Relaxed structures from a DFT study of Bi on Ir's site at the 1/2⟨110⟩ 60° dislocation in Ir (Fm-3m)

They can include metastable forms and reference structures, such as a clean host or a free molecule. Learned potentials proposed many of the starting structures, and made any amorphous part.

The defect in the dipole's cell (BiIr629), relaxed in PBEsol with the first 429 atoms held:
630
Lattice="41.2196 0 -0.6772 1.2199 26.5685 0.7014 0 0 8.1259" pbc="T T T"
Ir 34.02 0.874 -0.262
Ir 29.19 1.041 -0.292
Ir 24.336 1.26 -0.314
Ir 38.848 0.854 -0.192
Ir 35.643 3.057 -0.193
Ir 30.854 3.17 -0.224
Ir 26.027 3.374 -0.24
Ir 32.51 5.323 -0.163
Ir 27.737 5.492 -0.171
Ir 22.82 5.698 -0.175
Ir 40.429 3.069 -0.131
Ir 37.247 5.254 -0.142
Ir 34.148 7.5 -0.118
Ir 38.822 7.468 -0.115
Ir 29.502 7.641 -0.119
Ir 24.94 7.872 -0.109
Ir 20.484 8.04 -0.073
Ir 35.735 9.694 -0.085
Ir 40.367 9.702 -0.11
Ir 31.114 9.81 -0.072
Ir 26.536 10.019 -0.053
Ir 37.292 11.902 -0.063
Ir 38.824 14.131 -0.053
Ir 40.341 16.377 -0.074
Ir 41.806 18.627 -0.056
Ir 16.011 7.983 0.024
Ir 32.693 11.983 -0.032
Ir 28.119 12.183 -0.007
Ir 34.266 14.157 0.003
Ir 29.71 14.351 0.036
Ir 35.823 16.353 0.028
Ir 31.289 16.51 0.081
Ir 37.31 18.581 0.092
Ir 32.864 18.65 0.14
Ir 28.342 18.902 0.157
Ir 35.217 20.875 0.216
Ir 30.177 21.048 0.21
Ir 11.497 7.925 0.259
Ir 40.238 20.882 0.269
Ir 36.831 23.016 0.337
Ir 31.897 23.159 0.285
Ir 27.056 23.379 0.269
Ir 28.732 25.497 0.338
Ir 8.376 9.992 0.387
Ir 5.27 12.09 0.448
Ir 6.76 14.384 0.36
Ir 3.665 16.476 0.445
Ir 38.463 25.213 0.425
Ir 33.594 25.281 0.363
Ir 2.274 7.549 0.544
Ir 6.922 7.704 0.468
Ir 3.773 9.811 0.503
Ir 2.172 14.21 0.516
Ir 41.779 23.073 0.463
Ir 2.463 0.949 0.604
Ir 3.997 3.19 0.607
Ir 0.762 5.301 0.563
Ir 5.506 5.436 0.586
Ir 0.671 11.952 0.553
Ir 7.292 1.122 0.678
Ir 8.803 3.365 0.669
Ir 10.305 5.602 0.677
Ir 13.699 3.519 0.879
Ir 21.9 1.357 1.022
Ir 18.641 3.585 1.041
Ir 36.431 0.846 1.119
Ir 31.609 0.943 1.074
Ir 26.766 1.15 1.052
Ir 33.252 3.097 1.143
Ir 28.447 3.265 1.122
Ir 23.597 3.489 1.104
Ir 15.245 5.711 1.092
Ir 38.034 3.048 1.187
Ir 34.88 5.274 1.2
Ir 39.614 5.263 1.228
Ir 30.131 5.398 1.186
Ir 25.317 5.599 1.183
Ir 20.22 5.746 1.175
Ir 36.484 7.469 1.239
Ir 41.159 7.496 1.235
Ir 31.819 7.558 1.235
Ir 27.206 7.746 1.238
Ir 18.258 8.008 1.315
Ir 22.705 7.995 1.259
Ir 33.421 9.737 1.276
Ir 38.051 9.682 1.26
Ir 28.818 9.905 1.289
Ir 24.265 10.141 1.319
Ir 34.992 11.925 1.309
Ir 39.591 11.913 1.266
Ir 30.401 12.073 1.334
Ir 36.546 14.123 1.334
Ir 41.104 14.159 1.255
Ir 38.084 16.353 1.338
Ir 3.972 20.985 1.343
Ir 2.131 25.277 1.271
Ir 25.842 12.299 1.363
Ir 31.987 14.239 1.375
Ir 27.432 14.466 1.405
Ir 33.558 16.403 1.414
Ir 39.549 18.618 1.397
Ir 5.482 23.209 1.39
Ir 6.988 25.452 1.382
Ir 13.752 7.978 1.495
Ir 29.015 16.632 1.451
Ir 35.088 18.574 1.476
Ir 30.62 18.785 1.506
Ir 32.638 20.94 1.566
Ir 37.769 20.859 1.583
Ir 27.77 21.151 1.564
Ir 29.471 23.274 1.63
Ir 9.222 7.81 1.74
Ir 10.664 10.097 1.656
Ir 7.565 12.187 1.735
Ir 5.95 16.577 1.71
Ir 39.316 23.04 1.737
Ir 34.341 23.053 1.656
Ir 36.027 25.218 1.743
Ir 31.159 25.386 1.703
Ir 26.309 25.604 1.682
Ir 6.079 9.893 1.807
Ir 4.466 14.286 1.794
Ir 40.907 25.24 1.843
Ir 0.049 0.886 1.904
Ir 1.602 3.119 1.934
Ir 3.131 5.362 1.928
Ir 4.603 7.618 1.871
Ir 1.461 9.747 1.895
Ir 2.972 12.011 1.86
Ir 1.386 16.41 1.887
Ir 2.84 18.652 1.851
Ir 4.875 1.031 1.997
Ir 6.399 3.274 1.99
Ir 7.892 5.521 1.958
Ir 11.224 3.461 2.081
Ir 16.165 3.555 2.34
Ir 12.782 5.647 2.277
Ir 34.02 0.874 2.447
Ir 29.19 1.041 2.416
Ir 24.336 1.26 2.395
Ir 21.138 3.581 2.435
Ir 1.477 20.935 2.418
Ir 38.848 0.854 2.517
Ir 35.643 3.057 2.515
Ir 30.854 3.17 2.485
Ir 26.027 3.374 2.469
Ir 32.51 5.323 2.546
Ir 27.737 5.492 2.538
Ir 17.706 5.741 2.507
Ir 22.82 5.698 2.534
Ir 40.429 3.069 2.577
Ir 37.247 5.254 2.567
Ir 34.148 7.5 2.59
Ir 38.822 7.468 2.594
Ir 29.502 7.641 2.589
Ir 24.94 7.872 2.6
Ir 20.484 8.04 2.636
Ir 35.735 9.694 2.624
Ir 40.367 9.702 2.598
Ir 31.114 9.81 2.636
Ir 37.292 11.902 2.645
Ir 40.341 16.377 2.635
Ir 16.011 7.983 2.732
Ir 26.536 10.019 2.656
Ir 32.693 11.983 2.677
Ir 28.119 12.183 2.702
Ir 38.824 14.131 2.655
Ir 34.266 14.157 2.712
Ir 29.71 14.351 2.745
Ir 35.823 16.353 2.737
Ir 41.806 18.627 2.653
Ir 3.046 23.114 2.665
Ir 4.559 25.355 2.693
Ir 31.289 16.51 2.79
Ir 37.31 18.581 2.8
Ir 32.864 18.65 2.849
Ir 28.342 18.902 2.866
Ir 35.217 20.875 2.925
Ir 30.177 21.048 2.919
Ir 11.497 7.925 2.968
Ir 40.238 20.882 2.977
Ir 36.831 23.016 3.045
Ir 31.897 23.159 2.993
Ir 27.056 23.379 2.977
Ir 28.732 25.497 3.046
Ir 8.376 9.992 3.096
Ir 6.76 14.384 3.069
Ir 5.106 18.754 3.079
Ir 38.463 25.213 3.134
Ir 33.594 25.281 3.072
Ir 6.922 7.704 3.177
Ir 3.773 9.811 3.212
Ir 5.27 12.09 3.156
Ir 2.172 14.21 3.225
Ir 3.665 16.476 3.154
Ir 41.779 23.073 3.171
Ir 2.463 0.949 3.312
Ir 3.997 3.19 3.316
Ir 0.762 5.301 3.272
Ir 5.506 5.436 3.295
Ir 2.274 7.549 3.253
Ir 0.671 11.952 3.262
Ir 7.292 1.122 3.386
Ir 8.803 3.365 3.377
Ir 10.305 5.602 3.386
Ir 13.699 3.519 3.587
Ir 21.9 1.357 3.731
Ir 18.641 3.585 3.749
Ir 36.431 0.846 3.828
Ir 31.609 0.943 3.783
Ir 26.766 1.15 3.761
Ir 28.447 3.265 3.831
Ir 23.597 3.489 3.813
Ir 15.245 5.711 3.801
Ir 38.034 3.048 3.895
Ir 33.252 3.097 3.852
Ir 34.88 5.274 3.908
Ir 39.614 5.263 3.937
Ir 30.131 5.398 3.894
Ir 25.317 5.599 3.892
Ir 20.22 5.746 3.883
Ir 36.484 7.469 3.947
Ir 41.159 7.496 3.944
Ir 31.819 7.558 3.943
Ir 27.206 7.746 3.947
Ir 18.258 8.008 4.023
Ir 22.705 7.995 3.968
Ir 33.421 9.737 3.985
Ir 38.051 9.682 3.968
Ir 28.818 9.905 3.998
Ir 24.265 10.141 4.028
Ir 34.992 11.925 4.018
Ir 39.591 11.913 3.974
Ir 30.401 12.073 4.043
Ir 36.546 14.123 4.043
Ir 41.104 14.159 3.963
Ir 38.084 16.353 4.047
Ir 2.131 25.277 3.98
Ir 25.842 12.299 4.071
Ir 31.987 14.239 4.084
Ir 27.432 14.466 4.114
Ir 33.558 16.403 4.122
Ir 39.549 18.618 4.106
Ir 3.972 20.985 4.051
Ir 5.482 23.209 4.098
Ir 6.988 25.452 4.091
Ir 13.752 7.978 4.203
Ir 29.015 16.632 4.16
Ir 35.088 18.574 4.184
Ir 30.62 18.785 4.215
Ir 32.638 20.94 4.275
Ir 37.769 20.859 4.292
Ir 27.77 21.151 4.273
Ir 29.471 23.274 4.339
Ir 9.222 7.81 4.449
Ir 10.664 10.097 4.365
Ir 7.565 12.187 4.444
Ir 5.95 16.577 4.419
Ir 39.316 23.04 4.446
Ir 34.341 23.053 4.365
Ir 31.159 25.386 4.411
Ir 26.309 25.604 4.39
Ir 6.079 9.893 4.516
Ir 4.466 14.286 4.503
Ir 36.027 25.218 4.452
Ir 0.049 0.886 4.613
Ir 1.602 3.119 4.642
Ir 3.131 5.362 4.637
Ir 4.603 7.618 4.579
Ir 1.461 9.747 4.604
Ir 2.972 12.011 4.569
Ir 1.386 16.41 4.595
Ir 2.84 18.652 4.56
Ir 40.907 25.24 4.552
Ir 4.875 1.031 4.705
Ir 6.399 3.274 4.699
Ir 7.892 5.521 4.667
Ir 11.224 3.461 4.79
Ir 16.165 3.555 5.048
Ir 12.782 5.647 4.985
Ir 29.19 1.041 5.125
Ir 24.336 1.26 5.103
Ir 21.138 3.581 5.144
Ir 1.477 20.935 5.127
Ir 34.02 0.874 5.156
Ir 38.848 0.854 5.226
Ir 35.643 3.057 5.224
Ir 30.854 3.17 5.194
Ir 26.027 3.374 5.178
Ir 27.737 5.492 5.246
Ir 17.706 5.741 5.216
Ir 22.82 5.698 5.243
Ir 40.429 3.069 5.286
Ir 32.51 5.323 5.254
Ir 37.247 5.254 5.275
Ir 34.148 7.5 5.299
Ir 38.822 7.468 5.302
Ir 29.502 7.641 5.298
Ir 24.94 7.872 5.308
Ir 20.484 8.04 5.344
Ir 35.735 9.694 5.333
Ir 40.367 9.702 5.307
Ir 31.114 9.81 5.345
Ir 40.341 16.377 5.343
Ir 16.011 7.983 5.441
Ir 26.536 10.019 5.365
Ir 37.292 11.902 5.354
Ir 32.693 11.983 5.385
Ir 28.119 12.183 5.411
Ir 38.824 14.131 5.364
Ir 34.266 14.157 5.42
Ir 35.823 16.353 5.446
Ir 41.806 18.627 5.361
Ir 3.046 23.114 5.374
Ir 4.559 25.355 5.402
Ir 29.71 14.351 5.454
Ir 31.289 16.51 5.499
Ir 37.31 18.581 5.509
Ir 32.864 18.65 5.557
Ir 28.342 18.902 5.574
Ir 35.217 20.875 5.634
Ir 30.177 21.048 5.628
Ir 11.497 7.925 5.676
Ir 40.238 20.882 5.686
Ir 31.897 23.159 5.702
Ir 27.056 23.379 5.686
Ir 8.376 9.992 5.804
Ir 6.76 14.384 5.778
Ir 5.106 18.754 5.788
Ir 36.831 23.016 5.754
Ir 38.463 25.213 5.842
Ir 33.594 25.281 5.78
Ir 28.732 25.497 5.755
Ir 6.922 7.704 5.885
Ir 3.773 9.811 5.921
Ir 5.27 12.09 5.865
Ir 2.172 14.21 5.933
Ir 3.665 16.476 5.862
Ir 41.779 23.073 5.88
Ir 2.463 0.949 6.021
Ir 3.997 3.19 6.024
Ir 0.762 5.301 5.981
Ir 5.506 5.436 6.003
Ir 2.274 7.549 5.961
Ir 0.671 11.952 5.971
Ir 7.292 1.122 6.095
Ir 8.803 3.365 6.086
Ir 10.305 5.602 6.094
Ir 13.699 3.519 6.296
Ir 21.9 1.357 6.439
Ir 36.431 0.846 6.537
Ir 31.609 0.943 6.492
Ir 26.766 1.15 6.47
Ir 28.447 3.265 6.539
Ir 23.597 3.489 6.521
Ir 18.641 3.585 6.458
Ir 15.245 5.711 6.509
Ir 38.034 3.048 6.604
Ir 33.252 3.097 6.561
Ir 34.88 5.274 6.617
Ir 39.614 5.263 6.645
Ir 30.131 5.398 6.603
Ir 25.317 5.599 6.6
Ir 20.22 5.746 6.592
Ir 36.484 7.469 6.656
Ir 41.159 7.496 6.652
Ir 31.819 7.558 6.652
Ir 27.206 7.746 6.655
Ir 18.258 8.008 6.732
Ir 22.705 7.995 6.677
Ir 33.421 9.737 6.694
Ir 38.051 9.682 6.677
Ir 28.818 9.905 6.707
Ir 24.265 10.141 6.737
Ir 34.992 11.925 6.726
Ir 39.591 11.913 6.683
Ir 41.104 14.159 6.672
Ir 2.131 25.277 6.689
Ir 30.401 12.073 6.752
Ir 25.842 12.299 6.78
Ir 36.546 14.123 6.752
Ir 31.987 14.239 6.792
Ir 27.432 14.466 6.823
Ir 33.558 16.403 6.831
Ir 38.084 16.353 6.755
Ir 39.549 18.618 6.814
Ir 3.972 20.985 6.76
Ir 5.482 23.209 6.807
Ir 6.988 25.452 6.799
Ir 13.752 7.978 6.912
Ir 29.015 16.632 6.869
Ir 35.088 18.574 6.893
Ir 30.62 18.785 6.923
Ir 32.638 20.94 6.983
Ir 37.769 20.859 7.001
Ir 27.77 21.151 6.981
Ir 29.471 23.274 7.048
Ir 10.664 10.097 7.074
Ir 5.95 16.577 7.128
Ir 34.341 23.053 7.074
Ir 31.159 25.386 7.12
Ir 26.309 25.604 7.099
Ir 9.222 7.81 7.158
Ir 6.079 9.893 7.224
Ir 7.565 12.187 7.153
Ir 4.466 14.286 7.211
Ir 39.316 23.04 7.155
Ir 36.027 25.218 7.16
Ir 0.049 0.886 7.322
Ir 3.131 5.362 7.346
Ir 4.603 7.618 7.288
Ir 1.461 9.747 7.313
Ir 2.972 12.011 7.277
Ir 1.386 16.41 7.304
Ir 2.84 18.652 7.269
Ir 40.907 25.24 7.261
Ir 4.875 1.031 7.414
Ir 1.602 3.119 7.351
Ir 6.399 3.274 7.407
Ir 7.892 5.521 7.376
Ir 11.224 3.461 7.498
Ir 12.782 5.647 7.694
Ir 16.165 3.555 7.757
Ir 1.477 20.935 7.836
Ir 21.138 3.581 7.852
Ir 17.706 5.741 7.925
Ir 3.046 23.114 8.083
Ir 4.559 25.355 8.11
Ir 5.106 18.754 8.497
Ir 21.999 10.228 -0.011
Ir 23.566 12.401 0.023
Ir 17.476 10.238 0.073
Ir 19.006 12.483 0.069
Ir 25.148 14.568 0.063
Ir 15.951 14.676 0.138
Ir 20.56 14.688 0.088
Ir 26.73 16.738 0.107
Ir 22.128 16.881 0.118
Ir 12.945 10.176 0.213
Ir 14.443 12.429 0.158
Ir 11.349 14.568 0.23
Ir 23.717 19.073 0.158
Ir 25.39 21.24 0.206
Ir 9.857 12.286 0.304
Ir 23.894 25.696 0.314
Ir 12.141 1.31 0.773
Ir 17.029 1.389 0.949
Ir 19.735 10.254 1.376
Ir 21.287 12.462 1.397
Ir 22.854 14.646 1.431
Ir 15.215 10.216 1.49
Ir 16.725 12.456 1.46
Ir 13.649 14.631 1.533
Ir 18.261 14.675 1.451
Ir 24.434 16.825 1.468
Ir 15.169 16.891 1.517
Ir 19.814 16.913 1.474
Ir 12.007 19.035 1.528
Ir 26.042 18.999 1.511
Ir 16.709 19.129 1.47
Ir 21.415 19.121 1.5
Ir 8.78 21.142 1.482
Ir 13.525 21.293 1.501
Ir 18.271 21.354 1.536
Ir 10.287 23.39 1.457
Ir 15.065 23.553 1.503
Ir 11.814 25.636 1.456
Ir 12.152 12.369 1.579
Ir 9.052 14.482 1.645
Ir 10.537 16.764 1.585
Ir 7.393 18.868 1.626
Ir 23.018 21.31 1.554
Ir 24.655 23.469 1.614
Ir 19.871 23.563 1.581
Ir 16.653 25.753 1.566
Ir 21.485 25.752 1.648
Ir 9.716 1.22 2.072
Ir 14.583 1.357 2.225
Ir 19.473 1.401 2.349
Ir 21.998 10.227 2.698
Ir 23.566 12.401 2.732
Ir 17.476 10.241 2.781
Ir 19.008 12.472 2.777
Ir 25.148 14.569 2.772
Ir 15.951 14.666 2.843
Ir 20.554 14.691 2.798
Ir 26.73 16.739 2.817
Ir 17.508 16.85 2.81
Ir 22.123 16.887 2.828
Ir 14.302 19.09 2.843
Ir 19.117 19.142 2.828
Ir 6.392 21.055 2.807
Ir 11.159 21.222 2.849
Ir 15.877 21.404 2.836
Ir 7.885 23.302 2.78
Ir 12.682 23.469 2.838
Ir 9.404 25.545 2.773
Ir 12.944 10.174 2.922
Ir 14.443 12.422 2.864
Ir 11.345 14.566 2.938
Ir 12.844 16.83 2.894
Ir 9.698 18.96 2.925
Ir 23.728 19.074 2.868
Ir 25.386 21.241 2.914
Ir 20.654 21.351 2.896
Ir 17.477 23.57 2.903
Ir 14.226 25.714 2.858
Ir 9.857 12.283 3.014
Ir 8.24 16.678 2.994
Ir 22.267 23.533 2.952
Ir 23.897 25.698 3.023
Ir 19.071 25.77 2.97
Ir 12.142 1.308 3.483
Ir 17.03 1.389 3.658
Ir 19.734 10.255 4.087
Ir 21.287 12.466 4.105
Ir 22.854 14.647 4.138
Ir 15.215 10.215 4.198
Ir 16.726 12.459 4.169
Ir 13.637 14.609 4.243
Ir 18.255 14.687 4.172
Ir 15.134 16.826 4.222
Ir 24.431 16.826 4.176
Ir 19.801 16.922 4.189
Ir 12.02 19.033 4.244
Ir 26.041 19 4.222
Bi 16.711 19.145 4.216
Ir 21.4 19.123 4.219
Ir 8.784 21.142 4.19
Ir 13.536 21.286 4.214
Ir 18.326 21.422 4.243
Ir 10.286 23.39 4.164
Ir 15.073 23.541 4.221
Ir 11.816 25.633 4.163
Ir 12.153 12.371 4.288
Ir 10.539 16.766 4.293
Ir 7.394 18.868 4.335
Ir 23.014 21.308 4.263
Ir 24.656 23.469 4.322
Ir 19.894 23.585 4.292
Ir 16.65 25.751 4.275
Ir 9.052 14.482 4.354
Ir 21.484 25.751 4.356
Ir 9.716 1.22 4.78
Ir 14.582 1.357 4.934
Ir 19.472 1.401 5.057
Ir 21.998 10.227 5.406
Ir 23.566 12.401 5.441
Ir 17.475 10.241 5.491
Ir 19.008 12.471 5.483
Ir 25.148 14.569 5.48
Ir 20.554 14.69 5.506
Ir 26.73 16.739 5.524
Ir 22.123 16.887 5.535
Ir 6.392 21.055 5.515
Ir 7.885 23.302 5.489
Ir 12.681 23.469 5.546
Ir 9.405 25.546 5.481
Ir 12.944 10.174 5.63
Ir 14.443 12.422 5.577
Ir 11.346 14.566 5.65
Ir 15.95 14.665 5.559
Ir 12.844 16.831 5.608
Ir 17.503 16.854 5.58
Ir 9.698 18.959 5.631
Ir 14.3 19.091 5.614
Ir 19.115 19.146 5.602
Ir 23.728 19.073 5.574
Ir 11.159 21.221 5.558
Ir 25.386 21.241 5.624
Ir 15.879 21.405 5.613
Ir 20.654 21.352 5.612
Ir 17.479 23.57 5.617
Ir 14.225 25.713 5.563
Ir 9.857 12.284 5.722
Ir 8.24 16.678 5.703
Ir 22.267 23.534 5.665
Ir 23.897 25.698 5.732
Ir 19.072 25.77 5.681
Ir 12.143 1.31 6.193
Ir 17.029 1.389 6.367
Ir 19.734 10.254 6.797
Ir 21.287 12.462 6.813
Ir 22.854 14.647 6.846
Ir 15.215 10.216 6.908
Ir 16.726 12.455 6.878
Ir 18.259 14.675 6.888
Ir 24.434 16.825 6.884
Ir 15.17 16.891 6.925
Ir 19.812 16.914 6.901
Ir 26.042 18.999 6.932
Ir 21.412 19.122 6.935
Ir 8.78 21.143 6.897
Ir 13.525 21.294 6.928
Ir 18.272 21.355 6.945
Ir 10.286 23.39 6.873
Ir 15.066 23.553 6.939
Ir 11.814 25.635 6.871
Ir 12.152 12.368 6.997
Ir 13.649 14.631 6.95
Ir 10.538 16.763 7.003
Ir 7.393 18.869 7.046
Ir 12.007 19.034 6.963
Ir 16.706 19.134 6.967
Ir 23.018 21.31 6.972
Ir 24.655 23.469 7.031
Ir 19.871 23.562 6.998
Ir 16.653 25.754 6.984
Ir 9.052 14.482 7.063
Ir 21.486 25.752 7.066
Ir 9.716 1.219 7.489
Ir 14.578 1.36 7.642
Ir 19.47 1.399 7.765
Ir 6.392 21.056 8.224
Ir 7.885 23.302 8.198
Ir 9.404 25.545 8.19
Ir 12.852 16.835 8.314
Ir 17.491 16.909 8.262
Ir 9.709 18.96 8.339
Ir 14.357 19.095 8.29
Ir 19.058 19.141 8.279
Ir 11.154 21.226 8.266
Ir 15.898 21.347 8.287
Ir 20.645 21.347 8.318
Ir 12.675 23.471 8.255
Ir 17.476 23.561 8.323
Ir 14.231 25.703 8.274
Ir 8.237 16.679 8.412
Ir 22.26 23.531 8.371
Ir 19.071 25.765 8.388

The defect in the perfect supercell (BiIr242), relaxed in PBEsol with the first 39 atoms held:
243
Lattice="21.1117 0 1.3543 11.7287 19.9043 1.3543 0 0 8.1259" pbc="T T T"
Ir 7.037 6.635 1.354
Ir 8.601 8.846 1.354
Ir 7.819 4.423 2.709
Ir 9.383 6.635 2.709
Ir 6.255 8.846 2.709
Ir 10.947 8.846 2.709
Ir 17.202 11.058 2.709
Ir 21.894 11.058 2.709
Ir 18.766 13.27 2.709
Ir 20.33 15.481 2.709
Ir 7.037 6.635 4.063
Ir 8.601 8.846 4.063
Ir 19.548 11.058 4.063
Ir 24.239 11.058 4.063
Ir 21.112 13.27 4.063
Ir 7.819 4.423 5.417
Ir 9.383 6.635 5.417
Ir 6.255 8.846 5.417
Ir 10.947 8.846 5.417
Ir 17.202 11.058 5.417
Ir 21.894 11.058 5.417
Ir 18.766 13.27 5.417
Ir 20.33 15.481 5.417
Ir 7.037 6.635 6.772
Ir 8.601 8.846 6.772
Ir 19.548 11.058 6.772
Ir 24.239 11.058 6.772
Ir 21.112 13.27 6.772
Ir 7.819 4.423 8.126
Ir 9.383 6.635 8.126
Ir 6.255 8.846 8.126
Ir 10.947 8.846 8.126
Ir 17.202 11.058 8.126
Ir 21.894 11.058 8.126
Ir 18.766 13.27 8.126
Ir 20.33 15.481 8.126
Ir 19.548 11.058 9.48
Ir 24.239 11.058 9.48
Ir 21.112 13.27 9.48
Ir 0.073 0.001 0.032
Ir 2.377 0 1.364
Ir 7.04 0 1.355
Ir 11.717 -0.001 1.354
Ir 16.346 -0.001 1.386
Ir 3.919 2.216 1.354
Ir 8.601 2.212 1.353
Ir 13.287 2.214 1.353
Ir 17.959 2.279 1.388
Ir 5.476 4.426 1.354
Ir 10.164 4.425 1.355
Ir 14.852 4.429 1.354
Ir 11.727 6.636 1.355
Ir 16.416 6.647 1.353
Ir 13.293 8.845 1.353
Ir 10.165 11.054 1.355
Ir 14.856 11.059 1.353
Ir 11.733 13.257 1.353
Ir 13.297 15.476 1.354
Ir 0.012 -0.001 2.71
Ir 4.692 0 2.709
Ir 9.379 0 2.71
Ir 14.044 0 2.718
Ir 18.768 0.001 2.747
Ir 1.569 2.215 2.708
Ir 6.262 2.212 2.708
Ir 10.94 2.214 2.708
Ir 15.626 2.219 2.714
Ir 20.329 2.211 2.703
Ir 3.13 4.425 2.709
Ir 12.507 4.426 2.708
Ir 21.897 4.428 2.709
Ir 17.191 4.453 2.718
Ir 4.693 6.636 2.709
Ir 14.071 6.64 2.708
Ir 18.767 6.645 2.708
Ir 23.46 6.638 2.709
Ir 20.33 8.85 2.709
Ir 25.021 8.846 2.709
Ir 15.637 8.851 2.71
Ir 7.818 11.054 2.709
Ir 12.512 11.054 2.711
Ir 26.582 11.054 2.708
Ir 9.381 13.258 2.709
Ir 14.078 13.264 2.708
Ir 23.454 13.267 2.709
Ir 28.148 13.261 2.711
Ir 10.957 15.452 2.718
Ir 15.642 15.479 2.708
Ir 25.014 15.476 2.71
Ir 29.709 15.465 2.712
Ir 31.299 17.623 2.741
Ir 12.521 17.684 2.714
Ir 17.209 17.692 2.708
Ir 21.891 17.691 2.71
Ir 26.572 17.685 2.712
Ir 2.377 -0.001 4.054
Ir 7.041 0 4.061
Ir 11.729 0 4.062
Ir 16.408 0.001 4.062
Ir 3.919 2.216 4.062
Ir 8.601 2.213 4.063
Ir 13.282 2.22 4.062
Ir 17.979 2.223 4.064
Ir 5.476 4.424 4.063
Ir 10.164 4.425 4.063
Ir 14.845 4.43 4.063
Ir 19.549 4.429 4.063
Ir 11.727 6.636 4.063
Ir 16.42 6.636 4.063
Ir 21.113 6.638 4.063
Ir 13.291 8.847 4.063
Ir 22.676 8.848 4.063
Ir 17.982 8.853 4.063
Ir 10.167 11.051 4.064
Ir 14.858 11.057 4.063
Ir 11.729 13.268 4.063
Ir 16.422 13.268 4.063
Ir 25.801 13.266 4.064
Ir 13.304 15.474 4.063
Ir 17.985 15.48 4.063
Ir 22.673 15.48 4.064
Ir 27.364 15.476 4.063
Ir 14.867 17.684 4.064
Ir 19.548 17.691 4.063
Ir 24.231 17.688 4.064
Ir 28.931 17.692 4.06
Ir 0.074 0.001 5.386
Ir 4.704 0.001 5.418
Ir 9.381 0 5.417
Ir 14.043 0 5.408
Ir 18.764 -0.001 5.381
Ir 1.577 2.219 5.414
Ir 6.258 2.213 5.416
Ir 10.941 2.213 5.418
Ir 15.628 2.22 5.413
Ir 20.33 2.212 5.421
Ir 3.135 4.428 5.416
Ir 12.507 4.425 5.418
Ir 21.897 4.428 5.418
Ir 17.192 4.452 5.408
Ir 4.694 6.638 5.417
Ir 14.071 6.64 5.418
Ir 18.768 6.646 5.417
Ir 23.46 6.638 5.416
Ir 20.331 8.85 5.417
Ir 25.021 8.846 5.417
Ir 15.637 8.85 5.416
Ir 7.819 11.054 5.417
Ir 12.512 11.053 5.416
Ir 26.584 11.055 5.417
Ir 9.383 13.259 5.418
Ir 14.078 13.264 5.418
Ir 23.456 13.269 5.417
Ir 28.148 13.267 5.418
Ir 10.958 15.451 5.408
Ir 15.642 15.479 5.418
Ir 25.02 15.479 5.418
Ir 29.712 15.475 5.418
Ir 12.523 17.685 5.412
Ir 17.209 17.691 5.418
Ir 21.887 17.692 5.418
Ir 26.58 17.689 5.418
Ir 31.282 17.681 5.417
Ir 16.347 -0.001 6.739
Ir 17.962 2.281 6.74
Ir 2.365 0.001 6.772
Ir 7.038 0 6.773
Ir 11.717 0 6.773
Ir 3.916 2.215 6.772
Ir 8.6 2.211 6.771
Ir 13.287 2.213 6.771
Ir 5.476 4.426 6.771
Ir 10.162 4.424 6.772
Ir 14.852 4.428 6.772
Ir 19.551 4.44 6.769
Ir 11.727 6.636 6.771
Ir 16.416 6.646 6.773
Ir 21.113 6.643 6.769
Ir 13.293 8.845 6.773
Ir 22.678 8.85 6.772
Ir 17.984 8.85 6.771
Ir 10.165 11.054 6.772
Ir 14.856 11.059 6.773
Ir 11.733 13.258 6.774
Ir 16.422 13.268 6.771
Ir 25.801 13.266 6.771
Ir 13.297 15.476 6.772
Ir 17.985 15.48 6.771
Ir 22.673 15.479 6.772
Ir 27.364 15.476 6.772
Ir 14.862 17.69 6.773
Ir 19.548 17.693 6.773
Ir 24.23 17.688 6.772
Ir 28.931 17.693 6.777
Ir 4.703 0 8.124
Ir 9.382 0 8.125
Ir 14.056 -0.001 8.126
Bi 18.766 0 8.127
Ir 1.577 2.22 8.128
Ir 6.259 2.213 8.126
Ir 10.944 2.214 8.126
Ir 15.638 2.212 8.126
Ir 20.374 2.274 8.124
Ir 3.135 4.428 8.128
Ir 12.507 4.425 8.126
Ir 17.198 4.44 8.127
Ir 21.912 4.449 8.126
Ir 4.694 6.638 8.126
Ir 14.072 6.636 8.126
Ir 18.766 6.643 8.126
Ir 23.458 6.636 8.125
Ir 15.637 8.85 8.126
Ir 20.331 8.85 8.126
Ir 25.021 8.847 8.126
Ir 7.818 11.054 8.127
Ir 12.512 11.054 8.126
Ir 26.585 11.056 8.126
Ir 9.383 13.261 8.127
Ir 14.077 13.268 8.126
Ir 23.455 13.266 8.126
Ir 28.148 13.261 8.124
Ir 10.951 15.464 8.126
Ir 15.642 15.479 8.127
Ir 25.014 15.477 8.124
Ir 29.71 15.465 8.124
Ir 31.302 17.626 8.093
Ir 12.511 17.692 8.127
Ir 17.204 17.691 8.126
Ir 21.89 17.691 8.127
Ir 26.572 17.684 8.124
Ir 19.551 4.439 9.483
Ir 21.113 6.643 9.482
Ir 22.675 8.848 9.48
Ir 17.984 8.85 9.48
Ir 16.422 13.269 9.481
Ir 25.802 13.269 9.481
Ir 17.987 15.48 9.48
Ir 22.673 15.479 9.481
Ir 27.349 15.455 9.481
Ir 28.887 17.631 9.482
Ir 14.862 17.691 9.481
Ir 19.549 17.693 9.481
Ir 24.233 17.689 9.48
